Relaxed structures from a DFT study of La on Hf's site in a stack of amorphous HfO2 between Pt(111) electrodes

They can include metastable forms and reference structures, such as a clean host or a free molecule. Learned potentials proposed many of the starting structures, and made any amorphous part.

A periodic cell (Hf45LaO92Pt75), relaxed in r2SCAN:
213
Lattice="10.0476 0 0 0.3865 10.0402 0 -0.5314 -0.224 28.2501" pbc="T T T"
Pt 5.281 3.756 0
Pt 8.906 7.324 0.024
Pt 6.962 9.329 0.017
Pt 4.47 1.161 0.052
Pt 3.48 5.836 0.101
Pt 6.157 6.393 0.058
Pt 6.061 0.795 2.247
Pt 8.759 1.449 2.204
Pt 6.844 3.464 2.21
Pt 9.579 4.104 2.189
Pt 5.692 8.086 2.205
Pt 3.317 0.029 2.259
Pt 1.379 2.049 2.289
Pt 4.086 2.742 2.346
Pt 2.189 4.719 2.335
Pt 7.646 6.092 2.263
Pt 0.308 6.737 2.29
Pt 2.971 7.428 2.281
Pt 8.367 8.796 2.274
Pt 1.014 9.413 2.29
Pt 4.904 5.398 2.353
Pt 5.234 9.626 4.438
Pt 7.55 0.292 4.476
Pt 0.171 1.004 4.505
Pt 2.886 1.636 4.53
Pt 5.633 2.301 4.5
Pt 8.343 3 4.476
Pt 6.417 4.951 4.522
Pt 4.457 6.963 4.537
Pt 7.175 7.623 4.522
Pt 2.481 8.975 4.521
Pt 0.955 3.691 4.588
Pt 3.644 4.301 4.606
Pt 9.106 5.65 4.576
Pt 1.725 6.333 4.619
Pt 9.854 8.303 4.565
Pt 1.704 0.508 6.72
Pt 4.45 1.161 6.681
Pt 7.126 1.883 6.727
Pt 4.065 8.533 6.711
Pt 6.77 9.225 6.729
Pt 9.415 9.935 6.736
Pt 9.806 2.575 6.849
Pt 5.231 3.825 6.76
Pt 7.9 4.54 6.839
Pt 3.25 5.834 6.815
Pt 5.98 6.515 6.755
Pt 2.438 3.139 6.875
Pt 8.671 7.238 6.863
Pt 1.308 7.888 6.911
Pt 0.514 5.232 6.967
Pt 3.326 0.055 8.954
Pt 8.519 1.427 9.049
Pt 4.085 2.669 9.02
Pt 4.875 5.353 9.03
Pt 2.968 7.428 9.017
Pt 5.654 8.095 9.049
Pt 0.898 9.441 8.979
Pt 5.938 0.696 9.053
Pt 1.363 2.047 9.126
Pt 2.108 4.74 9.095
Pt 7.461 6.105 9.129
Pt 8.26 8.8 9.233
Pt 6.712 3.365 9.261
Pt 9.354 4.086 9.278
Pt 10.124 6.761 9.287
O 0.554 0.728 10.652
O 3.355 7.406 11.002
O 2.27 4.533 11.068
O 9.101 4.24 11.351
O 9.875 6.939 11.436
O 5.049 4.656 11.563
Hf 3.745 3.035 11.679
Hf 8.795 1.124 11.792
La 1.599 8.664 11.78
Hf 4.96 6.68 11.858
O 6.991 0.209 12.045
Hf 7.039 4.133 12.036
Hf 7.948 8.181 12.028
O 3.417 0.901 12.162
Hf 0.761 5.235 12.205
O 7.07 6.215 12.236
O 5.862 8.444 12.236
O 9.556 9.347 12.762
O 5.36 2.492 12.87
O 0.207 1.764 13.028
O 7.933 2.564 12.954
O 2.488 3.296 13.127
Hf 5.205 0.278 13.182
O 1.905 6.648 13.157
Hf 2.102 1.397 13.747
O 4.64 6.538 13.798
O -0.005 4.66 14.016
O 6.65 4.483 14.072
O 8.055 7.802 14.058
O 1.928 9.354 14.092
Hf 9.22 2.761 14.556
Hf 6.705 6.381 14.644
O 4.535 9.021 14.551
Hf 2.977 7.566 14.674
O 3.829 1.465 14.831
O 6.279 0.694 14.854
Hf 5.557 2.852 15.011
Hf 9.611 8.944 15.061
O 1.222 2.208 15.318
O 8.956 0.919 15.386
O 0.676 7.323 15.46
Hf 0.751 5.403 15.847
O 2.692 5.746 15.801
O 7.397 2.887 16.006
O 8.044 6.031 16.224
O 4.758 4.147 16.279
O 5.658 6.884 16.274
Hf 4.077 -0.018 16.352
O 9.732 3.598 16.378
O 8.173 8.863 16.544
O 3.333 8.133 16.674
Hf 7.209 0.85 16.819
O 5.226 1.698 16.804
O 0.696 9.483 16.794
Hf 0.588 1.503 17.036
Hf 4.125 5.861 17.278
O 2.415 0.576 17.53
Hf 8.329 4.488 17.529
Hf 7.01 7.599 17.731
O 5.955 9.438 17.657
O 0.382 5.421 17.839
O 8.856 1.404 17.929
Hf 1.834 8.482 18.068
O 6.362 4.421 18.214
Hf 4.961 2.983 18.326
O 3.378 4.258 18.437
O 1.2 2.767 18.592
O 2.588 6.584 18.696
O 5.225 6.867 18.815
O 6.727 1.672 18.885
O 7.993 6.218 18.944
O 4.261 1.254 19.252
O 8.64 3.826 19.386
Hf 1.559 4.699 19.421
O 7.574 8.606 19.514
O 0.453 8.061 19.577
Hf 2.353 1.395 19.663
O 2.951 9.03 19.657
O 0.431 0.595 19.847
Hf 8.726 1.871 19.939
Hf 5.903 0.146 20.005
Hf 6.731 4.74 20.216
Hf 3.871 7.181 20.341
O 5.081 3.6 20.365
Hf 8.883 7.33 20.518
O 2.408 3.053 20.867
O 0.25 5.499 20.954
O 7.576 0.729 21.139
O 2.764 5.534 21.064
O 5.22 8.606 21.208
Hf 1.38 9.144 21.21
O 7.466 3.274 21.412
O 5.237 5.898 21.384
O -0.184 2.578 21.548
O 2.461 0.597 21.635
O 7.797 5.862 21.592
O 5.158 1.101 21.675
Hf 3.937 4.022 22.03
O 0.172 7.79 22.127
O 2.765 7.865 22.08
O 7.896 8.353 22.251
Hf 9.084 4.297 22.373
Hf 6.33 7.191 22.492
Hf 1.477 6.203 22.731
O 0.217 0.169 22.764
Hf 6.753 1.839 22.757
Hf 1.311 1.982 22.755
Hf 4.011 -0.134 22.851
O 1.069 4.139 23.094
O 5.61 3.596 23.271
O 3.137 2.654 23.389
O 3.148 5.319 23.746
O 9.499 5.831 23.683
O 5.271 8.317 23.826
Hf 9.3 8.911 23.75
O 8.172 3.212 23.936
O 7.913 0.65 23.976
O 5.274 0.93 24.066
O 6.435 6.071 24.13
O 2.632 0.067 24.351
O 0.999 7.609 24.592
O 0.811 2.345 24.776
Hf 2.383 3.859 24.935
Hf 6.232 4.305 25.1
O 8.156 7.819 25.162
Hf 8.995 1.784 25.336
O -0.23 -0.087 25.445
Hf 9.445 6.232 25.602
Hf 5.945 7.632 25.582
Hf 2.036 9.007 25.624
O 4.335 3.336 25.747
Hf 5.091 1.342 25.944
O 6.866 2.272 26.003
O 1.018 5.008 25.978
O 8.025 4.831 26.063
O 3.849 8.126 26.146
O 5.438 5.818 26.331
O 6.267 9.523 26.285
Pt 9.567 2.288 28.025
Pt 1.346 0.273 28.143
Pt 7.834 4.475 28.121
Pt 0.433 4.969 28.112
Pt 0.952 7.668 28.126
Pt 6.936 1.854 28.173
Pt 2.11 2.896 28.215
Pt 3.659 8.262 28.181
Pt 9.148 9.71 28.221

A periodic cell (Hf45LaO92Pt75), relaxed in r2SCAN:
213
Lattice="10.0476 0 0 0.3865 10.0402 0 -0.5314 -0.224 28.2501" pbc="T T T"
Pt 5.291 3.755 0.037
Pt 8.919 7.308 0.018
Pt 6.973 9.315 0.006
Pt 4.476 1.157 0.074
Pt 3.484 5.825 0.116
Pt 6.166 6.388 0.064
Pt 6.099 0.783 2.241
Pt 8.799 1.436 2.204
Pt 6.885 3.455 2.221
Pt 9.614 4.096 2.18
Pt 5.721 8.074 2.211
Pt 3.349 0.015 2.274
Pt 1.413 2.04 2.297
Pt 2.222 4.71 2.343
Pt 7.673 6.083 2.263
Pt 0.337 6.729 2.288
Pt 3.001 7.416 2.301
Pt 8.399 8.786 2.259
Pt 1.05 9.403 2.293
Pt 4.113 2.73 2.357
Pt 4.933 5.389 2.371
Pt 5.292 9.61 4.439
Pt 7.612 0.27 4.467
Pt 0.225 0.983 4.519
Pt 2.936 1.613 4.538
Pt 5.692 2.28 4.49
Pt 8.403 2.982 4.472
Pt 6.466 4.935 4.53
Pt 7.223 7.603 4.523
Pt 2.531 8.96 4.535
Pt 1.008 3.674 4.59
Pt 3.694 4.279 4.618
Pt 9.158 5.633 4.563
Pt 1.779 6.326 4.629
Pt 4.51 6.948 4.559
Pt 9.901 8.288 4.561
Pt 1.775 0.485 6.74
Pt 4.531 1.128 6.671
Pt 7.216 1.841 6.71
Pt 4.138 8.513 6.725
Pt 6.848 9.192 6.72
Pt 5.3 3.791 6.755
Pt 7.98 4.513 6.818
Pt 3.336 5.809 6.828
Pt 6.042 6.478 6.787
Pt 9.491 9.897 6.753
Pt 9.881 2.543 6.863
Pt 2.509 3.106 6.873
Pt 0.591 5.216 6.935
Pt 8.74 7.212 6.851
Pt 1.371 7.881 6.93
Pt 3.424 0.017 8.964
Pt 6.052 0.646 9.036
Pt 4.173 2.603 9.006
Pt 3.043 7.405 9.008
Pt 0.989 9.454 9.038
Pt 8.644 1.36 9.088
Pt 2.174 4.718 9.054
Pt 4.978 5.256 9.072
Pt 7.572 6.067 9.117
Pt 5.742 8.055 9.06
Pt 1.458 2.013 9.162
Pt 6.843 3.295 9.165
Pt 9.476 4.04 9.244
Pt 0.161 6.743 9.289
Pt 8.351 8.754 9.257
O 0.787 0.683 10.836
O 2.371 4.58 11.016
O 3.354 7.291 10.998
O 5.141 4.768 11.225
O 9.249 4.251 11.292
O 9.914 6.872 11.503
Hf 3.816 3.126 11.627
Hf 5.12 6.8 11.66
Hf 7.159 4.147 11.846
La 1.612 8.483 11.804
Hf 9.001 1.028 11.852
O 7.173 0.158 12.065
O 3.644 1.057 12.087
Hf 8.035 8.13 12.148
O 7.132 6.196 12.199
O 5.921 8.531 12.184
Hf 0.888 5.161 12.264
O 8.016 2.52 12.658
O 5.513 2.848 12.75
O 9.655 9.263 12.952
O 2.456 3.343 13.065
Hf 5.353 0.347 13.18
O 0.226 1.805 13.291
O 1.961 6.546 13.322
Hf 2.187 1.39 13.63
O 4.767 6.575 13.626
O 2.353 9.291 13.828
O 7.218 4.358 14.027
O 0.027 4.604 14.011
O 7.88 7.793 14.14
O 4.119 1.588 14.511
Hf 8.893 2.908 14.493
Hf 3.3 7.625 14.643
O 4.818 9.176 14.625
O 6.57 1.012 14.743
Hf 6.592 6.224 14.687
Hf 5.654 2.974 14.888
Hf 9.466 8.962 15.146
O 9.055 1.046 15.428
O 0.388 7.265 15.466
O 1.997 1.46 15.593
O 5.107 4.687 15.647
Hf 0.884 5.435 15.741
O 2.791 5.92 15.87
O 7.436 3.017 16.164
O -0.117 3.491 16.232
O 5.512 7.098 16.215
Hf 3.817 0.29 16.259
O 7.837 6.093 16.322
O 3.219 8.447 16.522
O 8.045 8.987 16.557
O 5.084 1.966 16.721
Hf 7.112 0.94 16.848
O 0.605 9.442 16.793
Hf 0.51 1.492 16.983
Hf 4.299 5.758 17.286
Hf 8.377 4.515 17.448
O 5.833 9.621 17.572
O 0.342 5.372 17.742
Hf 6.883 7.698 17.681
O 2.196 0.518 17.822
O 8.789 1.322 17.973
Hf 1.836 8.501 18.036
O 6.12 4.507 18.126
O 3.339 4.119 18.182
Hf 4.904 2.878 18.534
O 2.633 6.558 18.628
O 1.018 2.78 18.657
O 5.2 6.932 18.804
O 6.631 1.694 18.897
O 7.913 6.246 18.913
O 4.148 1.202 19.333
O 8.43 3.819 19.282
Hf 1.543 4.711 19.376
O 7.505 8.647 19.473
O 0.417 8.053 19.552
Hf 2.196 1.402 19.717
O 2.873 8.972 19.736
Hf 8.667 1.891 19.948
Hf 5.827 0.125 20.032
O 0.316 0.595 19.988
Hf 6.692 4.81 20.152
Hf 3.813 7.2 20.344
O 5.038 3.653 20.413
Hf 8.829 7.352 20.453
O 2.392 3.12 20.817
O 0.185 5.455 20.873
O 2.706 5.563 21.041
O 7.507 0.756 21.13
O 5.173 8.629 21.216
Hf 1.329 9.117 21.237
O 7.414 3.321 21.39
O 5.192 5.934 21.378
O -0.242 2.6 21.555
O 7.753 5.892 21.558
O 2.393 0.613 21.677
O 5.105 1.122 21.69
Hf 3.871 4.056 22.067
O 0.109 7.761 22.111
O 2.725 7.853 22.132
O 7.848 8.381 22.225
Hf 9.022 4.322 22.366
Hf 6.29 7.209 22.491
Hf 1.424 6.207 22.738
O 0.176 0.149 22.813
Hf 6.704 1.871 22.75
Hf 1.227 1.982 22.789
Hf 3.96 -0.108 22.875
O 1.016 4.152 23.086
O 5.552 3.61 23.272
O 3.065 2.661 23.381
O 3.102 5.319 23.747
O 9.443 5.84 23.68
Hf 9.237 8.909 23.747
O 5.234 8.336 23.827
O 8.114 3.222 23.928
O 7.862 0.659 23.965
O 5.233 0.955 24.074
O 6.384 6.076 24.124
O 2.601 0.087 24.395
O 0.947 7.609 24.591
O 0.749 2.355 24.79
Hf 2.339 3.856 24.954
Hf 6.194 4.311 25.1
O 8.104 7.816 25.156
Hf 8.928 1.779 25.346
O -0.297 -0.091 25.466
Hf 9.403 6.236 25.607
Hf 5.892 7.638 25.584
Hf 1.985 9.008 25.634
O 4.292 3.337 25.729
Hf 5.051 1.353 25.954
O 6.83 2.275 26.009
O 0.983 5.019 25.973
O 7.996 4.821 26.06
O 3.804 8.12 26.151
O 5.413 5.815 26.339
O 6.228 9.526 26.282
Pt 9.573 2.279 28.029
Pt 1.358 0.271 28.147
Pt 7.831 4.458 28.12
Pt 0.429 4.967 28.117
Pt 0.968 7.663 28.136
Pt 6.935 1.833 28.181
Pt 2.117 2.896 28.209
Pt 3.664 8.256 28.193
Pt 9.162 9.701 28.217

A periodic cell (Hf45LaO92Pt75), relaxed in r2SCAN:
213
Lattice="10.0476 0 0 0.3865 10.0402 0 -0.5314 -0.224 28.2501" pbc="T T T"
Pt 5.307 3.76 0.041
Pt 8.943 7.305 0.024
Pt 6.989 9.312 0.011
Pt 4.497 1.159 0.081
Pt 3.5 5.828 0.114
Pt 6.188 6.4 0.067
Pt 6.143 0.814 2.241
Pt 8.842 1.459 2.21
Pt 6.934 3.49 2.218
Pt 9.659 4.125 2.17
Pt 5.761 8.11 2.214
Pt 3.383 0.044 2.291
Pt 1.455 2.064 2.284
Pt 4.158 2.762 2.346
Pt 2.265 4.745 2.318
Pt 7.713 6.118 2.264
Pt 0.371 6.761 2.299
Pt 3.039 7.453 2.308
Pt 8.441 8.816 2.267
Pt 1.088 9.427 2.311
Pt 4.973 5.427 2.37
Pt 5.35 9.663 4.443
Pt 7.672 0.315 4.484
Pt 0.284 1.028 4.523
Pt 2.995 1.662 4.524
Pt 5.75 2.332 4.48
Pt 8.458 3.029 4.469
Pt 1.06 3.736 4.543
Pt 6.526 4.994 4.524
Pt 7.278 7.655 4.531
Pt 3.759 4.355 4.588
Pt 9.207 5.684 4.568
Pt 1.825 6.383 4.626
Pt 4.568 7.016 4.554
Pt 9.949 8.338 4.592
Pt 2.573 9.007 4.567
Pt 1.844 0.562 6.747
Pt 4.595 1.19 6.667
Pt 7.282 1.897 6.715
Pt 5.363 3.86 6.736
Pt 4.197 8.589 6.73
Pt 6.919 9.259 6.734
Pt 9.949 2.611 6.822
Pt 2.608 3.229 6.772
Pt 8.035 4.579 6.819
Pt 3.392 5.909 6.82
Pt 6.097 6.547 6.794
Pt 9.568 9.963 6.795
Pt 0.647 5.28 6.928
Pt 8.793 7.279 6.869
Pt 1.411 7.957 6.98
Pt 3.473 0.116 8.981
Pt 6.114 0.735 9.046
Pt 1.515 2.177 9.034
Pt 4.211 2.685 8.976
Pt 2.239 4.822 9.036
Pt 3.093 7.509 9.004
Pt 8.724 1.446 9.123
Pt 6.894 3.367 9.126
Pt 5.04 5.343 9.063
Pt 7.626 6.156 9.127
Pt 5.804 8.152 9.056
Pt 1.064 9.641 9.113
Pt 9.521 4.102 9.233
Pt 0.201 6.806 9.302
Pt 8.425 8.839 9.294
O 0.785 0.494 11.036
O 2.464 4.667 11.004
O 3.464 7.469 10.978
O 5.165 4.721 11.188
O 9.263 4.172 11.286
O 9.864 6.766 11.511
Hf 3.807 3.088 11.592
Hf 5.093 6.727 11.708
Hf 7.159 4.092 11.85
La 1.542 8.328 11.823
Hf 8.989 0.941 11.88
O 7.146 0.095 12.078
O 3.663 1.016 12.052
O 7.116 6.13 12.217
Hf 8.018 8.055 12.165
O 5.923 8.451 12.196
Hf 0.903 5.015 12.271
O 7.994 2.465 12.66
O 5.481 2.844 12.745
O 2.332 3.257 12.941
O 9.612 9.177 12.999
Hf 5.327 0.28 13.171
O 0.176 1.728 13.341
O 1.952 6.426 13.336
Hf 2.143 1.284 13.564
O 4.739 6.497 13.655
O 2.334 9.205 13.812
O 7.197 4.297 14.044
O 0.003 4.526 14.023
O 7.845 7.724 14.162
O 4.063 1.554 14.477
Hf 8.852 2.845 14.506
O 4.787 9.126 14.62
O 6.522 0.966 14.743
Hf 6.576 6.16 14.71
Hf 3.269 7.562 14.653
Hf 5.617 2.918 14.883
Hf 9.429 8.899 15.16
O 8.995 0.982 15.451
O 1.943 1.358 15.545
O 0.372 7.21 15.462
O 5.074 4.623 15.666
Hf 0.853 5.378 15.743
O 2.761 5.862 15.886
Hf 3.768 0.253 16.238
O 7.395 2.96 16.179
O -0.152 3.429 16.244
O 5.487 7.042 16.227
O 7.821 6.037 16.334
O 3.191 8.398 16.521
O 8.009 8.931 16.57
O 5.034 1.907 16.715
O 0.576 9.385 16.802
Hf 7.083 0.885 16.854
Hf 0.481 1.437 16.975
Hf 4.271 5.707 17.295
Hf 8.348 4.455 17.456
O 5.804 9.571 17.595
O 0.316 5.319 17.744
Hf 6.85 7.653 17.697
O 2.176 0.481 17.812
O 8.766 1.269 17.981
Hf 1.813 8.453 18.04
O 6.102 4.459 18.133
O 3.313 4.071 18.194
Hf 4.885 2.83 18.529
O 2.606 6.514 18.633
O 0.994 2.734 18.654
O 5.173 6.876 18.817
O 6.607 1.653 18.894
O 7.888 6.202 18.924
O 4.124 1.164 19.341
O 8.41 3.776 19.295
Hf 1.515 4.664 19.375
O 7.48 8.601 19.485
O 0.395 8.011 19.558
Hf 2.172 1.362 19.713
O 2.851 8.932 19.735
Hf 5.8 0.081 20.03
O 0.295 0.555 19.992
Hf 8.646 1.846 19.951
Hf 6.666 4.771 20.158
Hf 3.785 7.157 20.349
O 5.011 3.611 20.411
Hf 8.807 7.309 20.459
O 2.361 3.076 20.824
O 0.161 5.418 20.878
O 2.681 5.52 21.043
O 7.482 0.715 21.13
O 5.147 8.59 21.218
Hf 1.307 9.078 21.241
O 7.389 3.283 21.395
O 5.165 5.892 21.386
O -0.269 2.558 21.563
O 7.727 5.854 21.566
O 2.372 0.573 21.675
O 5.083 1.084 21.693
Hf 3.849 4.018 22.064
O 0.087 7.725 22.118
O 2.701 7.811 22.133
O 7.826 8.344 22.235
Hf 8.999 4.284 22.368
Hf 6.265 7.175 22.491
Hf 6.68 1.835 22.75
Hf 1.402 6.168 22.736
O 0.154 0.113 22.815
Hf 1.21 1.945 22.788
Hf 3.938 -0.14 22.876
O 0.996 4.114 23.087
O 5.533 3.578 23.271
O 3.047 2.625 23.385
O 3.08 5.285 23.748
O 9.425 5.803 23.683
Hf 9.216 8.879 23.749
O 5.214 8.307 23.829
O 8.086 3.195 23.935
O 7.843 0.631 23.968
O 5.209 0.924 24.08
O 6.364 6.05 24.127
O 2.566 0.056 24.383
O 0.924 7.58 24.6
O 0.729 2.324 24.791
Hf 2.326 3.822 24.952
Hf 6.182 4.285 25.095
O 8.088 7.785 25.164
Hf 8.912 1.751 25.348
O -0.318 -0.12 25.474
Hf 9.388 6.207 25.605
Hf 5.881 7.62 25.586
Hf 1.965 8.983 25.636
O 4.286 3.315 25.723
Hf 5.05 1.333 25.96
O 6.825 2.253 26.019
O 0.974 4.996 25.977
O 7.984 4.794 26.063
O 3.798 8.118 26.157
O 5.411 5.798 26.348
O 6.234 9.506 26.285
Pt 9.585 2.269 28.027
Pt 1.38 0.267 28.146
Pt 7.834 4.451 28.124
Pt 0.441 4.951 28.105
Pt 6.942 1.82 28.19
Pt 2.136 2.889 28.196
Pt 0.989 7.657 28.153
Pt 3.678 8.258 28.2
Pt 9.184 9.695 28.226

A periodic cell (Hf45LaO92Pt75), relaxed in r2SCAN:
213
Lattice="10.0476 0 0 0.3865 10.0402 0 -0.5314 -0.224 28.2501" pbc="T T T"
Pt 5.4 3.782 0.048
Pt 4.574 1.184 0.102
Pt 3.592 5.845 0.079
Pt 6.273 6.422 0.059
Pt 9.763 4.111 2.144
Pt 6.246 0.813 2.244
Pt 8.962 1.462 2.179
Pt 1.587 2.064 2.238
Pt 7.047 3.479 2.232
Pt 7.83 6.116 2.224
Pt 0.496 6.735 2.221
Pt 5.872 8.119 2.191
Pt 8.556 8.833 2.214
Pt 1.207 9.423 2.229
Pt 3.493 0.027 2.275
Pt 4.282 2.759 2.34
Pt 2.391 4.727 2.283
Pt 3.159 7.435 2.263
Pt 5.097 5.425 2.352
Pt 0.428 0.99 4.448
Pt 7.793 0.304 4.452
Pt 3.152 1.652 4.501
Pt 5.886 2.312 4.505
Pt 8.593 2.988 4.479
Pt 1.22 3.669 4.504
Pt 6.679 4.98 4.5
Pt 9.362 5.64 4.507
Pt 1.988 6.311 4.545
Pt 4.711 7.004 4.518
Pt 7.428 7.655 4.462
Pt 10.099 8.302 4.465
Pt 2.723 8.978 4.496
Pt 5.482 9.652 4.453
Pt 3.93 4.328 4.567
Pt 2.021 0.549 6.664
Pt 4.724 1.174 6.699
Pt 6.28 6.546 6.701
Pt 8.984 7.196 6.742
Pt 4.316 8.557 6.709
Pt 7.05 9.227 6.711
Pt 9.745 9.93 6.658
Pt 7.424 1.847 6.751
Pt 0.093 2.536 6.785
Pt 2.817 3.204 6.797
Pt 5.54 3.832 6.755
Pt 8.204 4.487 6.773
Pt 3.566 5.871 6.792
Pt 1.605 7.837 6.782
Pt 0.855 5.134 6.856
Pt 8.607 8.772 8.916
Pt 1.283 9.505 8.872
Pt 3.601 0.082 8.995
Pt 6.255 0.721 9.042
Pt 5.201 5.397 8.984
Pt 7.796 6.037 8.99
Pt 0.458 6.659 9.04
Pt 3.24 7.478 9.005
Pt 5.925 8.084 9.014
Pt 8.954 1.397 9.079
Pt 1.652 2.049 9.056
Pt 4.376 2.665 9.069
Pt 2.506 4.709 9.113
Pt 7.032 3.346 9.211
Pt 9.715 4.007 9.198
O 8.947 8.853 10.882
O 0.434 6.505 11.036
O 3.345 7.574 11.008
O 2.879 4.864 11.135
O 9.392 4.193 11.231
O 5.364 4.457 11.642
Hf 8.621 0.81 11.693
Hf 3.869 3.015 11.676
Hf 4.86 6.507 11.709
La 1.32 8.49 11.761
Hf 7.402 4.228 11.892
O 7.131 6.249 11.931
O 0.511 0.912 12.024
O 3.433 0.923 12.089
Hf 1.058 4.953 12.233
O 5.605 8.369 12.191
O 6.761 0.207 12.327
Hf 7.627 8.194 12.333
O 8.181 2.466 12.723
O 2.183 3.205 12.798
O 5.214 2.409 13.115
O 9.321 9.207 13.189
Hf 4.964 0.212 13.254
O 1.801 6.532 13.267
Hf 1.853 1.263 13.504
O 4.57 6.411 13.694
O 2.053 9.242 13.94
O 7.1 4.359 13.994
O 9.96 4.581 13.994
O 7.594 7.668 14.293
Hf 8.68 2.908 14.644
Hf 2.962 7.532 14.615
O 4.504 8.935 14.612
O 3.474 1.437 14.831
Hf 6.369 6.102 14.839
O 0.66 2.01 14.895
O 5.899 0.654 15.117
Hf 5.266 2.818 15.091
Hf 9.241 8.902 15.203
O 8.548 0.958 15.397
O 0.371 7.322 15.531
O 4.926 4.633 15.8
Hf 0.584 5.422 15.782
O 2.523 5.74 15.816
O 7.128 2.916 16.106
Hf 3.924 -0.008 16.34
O 5.437 7.07 16.337
O 9.576 3.599 16.365
O 7.753 6.016 16.411
O 3.124 8.144 16.648
O 0.506 9.551 16.724
O 7.955 8.917 16.758
Hf 6.974 0.884 16.925
Hf 0.383 1.553 16.866
O 4.826 1.892 16.888
Hf 3.974 5.927 17.265
O 2.192 0.59 17.507
Hf 8.209 4.471 17.625
O 0.214 5.399 17.831
Hf 6.81 7.588 17.803
O 5.742 9.518 17.762
O 8.726 1.484 17.921
Hf 1.629 8.503 18.016
O 3.307 4.251 18.288
O 6.193 4.347 18.278
O 1.074 2.778 18.486
Hf 4.794 2.922 18.601
O 2.42 6.579 18.686
O 5.051 6.864 18.838
O 6.568 1.649 18.933
O 7.81 6.185 19.023
O 4.073 1.193 19.372
Hf 1.429 4.695 19.382
O 8.534 3.833 19.469
Hf 2.126 1.372 19.6
O 0.271 8.072 19.556
O 7.395 8.563 19.585
O 2.75 9.015 19.622
O 0.237 0.589 19.872
Hf 8.579 1.854 19.966
Hf 5.742 0.089 20.062
Hf 6.603 4.759 20.277
Hf 3.694 7.187 20.343
O 4.956 3.596 20.5
Hf 8.749 7.31 20.548
O 2.28 3.06 20.776
O 0.132 5.493 20.934
O 2.639 5.523 21.052
O 7.437 0.709 21.164
O 5.044 8.62 21.217
Hf 1.228 9.133 21.207
O 7.336 3.253 21.427
O 5.108 5.928 21.371
O 2.309 0.588 21.612
O 9.741 2.543 21.557
O 5.037 1.1 21.712
O 7.677 5.848 21.652
Hf 3.764 4.023 22.086
O 0.037 7.772 22.137
O 2.613 7.852 22.077
O 7.762 8.352 22.271
Hf 8.984 4.273 22.362
Hf 6.184 7.206 22.497
Hf 1.351 6.189 22.74
O 0.076 0.152 22.771
Hf 6.625 1.835 22.781
Hf 1.182 1.945 22.767
Hf 3.865 -0.108 22.865
O 0.987 4.109 23.056
O 5.494 3.609 23.278
O 3.02 2.61 23.378
O 9.423 5.79 23.682
O 3.039 5.296 23.756
O 5.146 8.342 23.824
Hf 9.17 8.903 23.762
O 8.068 3.204 23.927
O 7.791 0.641 23.998
O 5.134 0.937 24.098
O 6.303 6.091 24.131
O 2.449 0.07 24.314
O 0.895 7.594 24.59
O 0.704 2.34 24.781
Hf 2.302 3.813 24.962
Hf 6.153 4.315 25.092
O 8.069 7.786 25.156
Hf 8.89 1.78 25.345
O -0.346 -0.104 25.467
Hf 9.368 6.219 25.601
Hf 5.841 7.655 25.582
Hf 1.93 8.995 25.623
O 4.274 3.329 25.709
Hf 5.069 1.361 25.978
O 6.824 2.295 26.011
O 7.974 4.802 26.043
O 0.968 5.012 25.962
O 3.8 8.178 26.132
O 6.263 9.533 26.269
O 5.404 5.828 26.355
Pt -0.383 2.302 27.997
Pt 1.456 0.302 28.117
Pt 7.908 4.459 28.112
Pt 0.521 4.997 28.071
Pt 1.073 7.688 28.107
Pt 7.021 1.83 28.191
Pt 2.219 2.925 28.151
Pt 8.498 7.096 28.239
Pt 3.743 8.294 28.181
Pt 6.535 9.101 28.238
Pt 9.253 9.721 28.151
